Relaxed crystal structures

Li2PdCl4 (Cmce), relaxed in HSE06:
{"group": "Cmce", "cell": {"a": 9.745, "b": 7.709, "c": 7.706}, "sites": [["Li", "8e", 0.25, 0.2633, 0.25], ["Pd", "4a", 0, 0, 0], ["Cl", "8d", 0.2372, 0, 0], ["Cl", "8f", 0, 0.2116, 0.7888]]}

Ag2PdCl4 (Cmce), relaxed in HSE06:
{"group": "Cmce", "cell": {"a": 10.068, "b": 8.28, "c": 8.295}, "sites": [["Ag", "8e", 0.25, 0.2225, 0.25], ["Pd", "4a", 0, 0, 0], ["Cl", "8d", 0.2287, 0, 0], ["Cl", "8f", 0, 0.1931, 0.8]]}

Cs2PdCl4 (P4/mmm), relaxed in HSE06:
{"group": "P4/mmm", "cell": {"a": 7.6, "c": 4.698}, "sites": [["Cs", "2e", 0, 0.5, 0.5], ["Pd", "1a", 0, 0, 0], ["Cl", "4j", 0.2153, 0.2153, 0]]}

Cs2AuCl4 (Cmmm), relaxed in HSE06:
{"group": "Cmmm", "cell": {"a": 18.431, "b": 7.63, "c": 7.313}, "sites": [["Cs", "4g", 0.3588, 0, 0], ["Cs", "4h", 0.1389, 0, 0.5], ["Au", "2a", 0, 0, 0], ["Au", "2c", 0.5, 0, 0.5], ["Cl", "8n", 0, 0.2143, 0.2232], ["Cl", "4g", 0.1782, 0, 0], ["Cl", "4h", 0.3738, 0, 0.5]]}

Cs2AgCl4 (Cmmm), relaxed in HSE06:
{"group": "Cmmm", "cell": {"a": 18.095, "b": 7.311, "c": 7.218}, "sites": [["Cs", "4g", 0.3558, 0, 0], ["Cs", "4h", 0.1455, 0, 0.5], ["Ag", "2a", 0, 0, 0], ["Ag", "2c", 0.5, 0, 0.5], ["Cl", "8n", 0, 0.2272, 0.232], ["Cl", "4g", 0.1696, 0, 0], ["Cl", "4h", 0.3636, 0, 0.5]]}

Rb2AgCl4 (I4/mmm), relaxed in HSE06:
{"group": "I4/mmm", "cell": {"a": 4.963, "c": 17.121}, "sites": [["Rb", "4e", 0, 0, 0.3532], ["Ag", "2a", 0, 0, 0], ["Cl", "4c", 0, 0.5, 0], ["Cl", "4e", 0, 0, 0.1607]]}

Cu2PdCl4 (Cmce), relaxed in HSE06:
{"group": "Cmce", "cell": {"a": 8.727, "b": 8.389, "c": 7.79}, "sites": [["Cu", "8e", 0.25, 0.1809, 0.25], ["Pd", "4a", 0, 0, 0], ["Cl", "8d", 0.2614, 0, 0], ["Cl", "8f", 0, 0.2086, 0.8021]]}

Cs2MoCl4 (P4/mmm), relaxed in HSE06:
{"group": "P4/mmm", "cell": {"a": 8.097, "c": 8.24}, "sites": [["Cs", "2f", 0, 0.5, 0], ["Cs", "2e", 0, 0.5, 0.5], ["Mo", "2g", 0, 0, 0.1316], ["Cl", "8r", 0.2058, 0.2058, 0.2203]]}

Cs2AgCl4 (P4/mmm), relaxed in HSE06:
{"group": "P4/mmm", "cell": {"a": 7.818, "c": 4.585}, "sites": [["Cs", "2e", 0, 0.5, 0.5], ["Ag", "1a", 0, 0, 0], ["Cl", "4j", 0.2206, 0.2206, 0]]}

Cs2AgCl4 (P21/m), relaxed in HSE06:
{"group": "P2_1/m", "cell": {"a": 6.937, "b": 8.109, "c": 10.382, "beta": 111.88}, "sites": [["Cs", "2e", 0.7121, 0.25, 0.5496], ["Cs", "2e", 0.7703, 0.25, 0.064], ["Ag", "2e", 0.2817, 0.25, 0.7041], ["Cl", "2e", 0.1793, 0.25, 0.4543], ["Cl", "2e", 0.1628, 0.25, 0.8949], ["Cl", "4f", 0.4541, 0.9821, 0.7489]]}
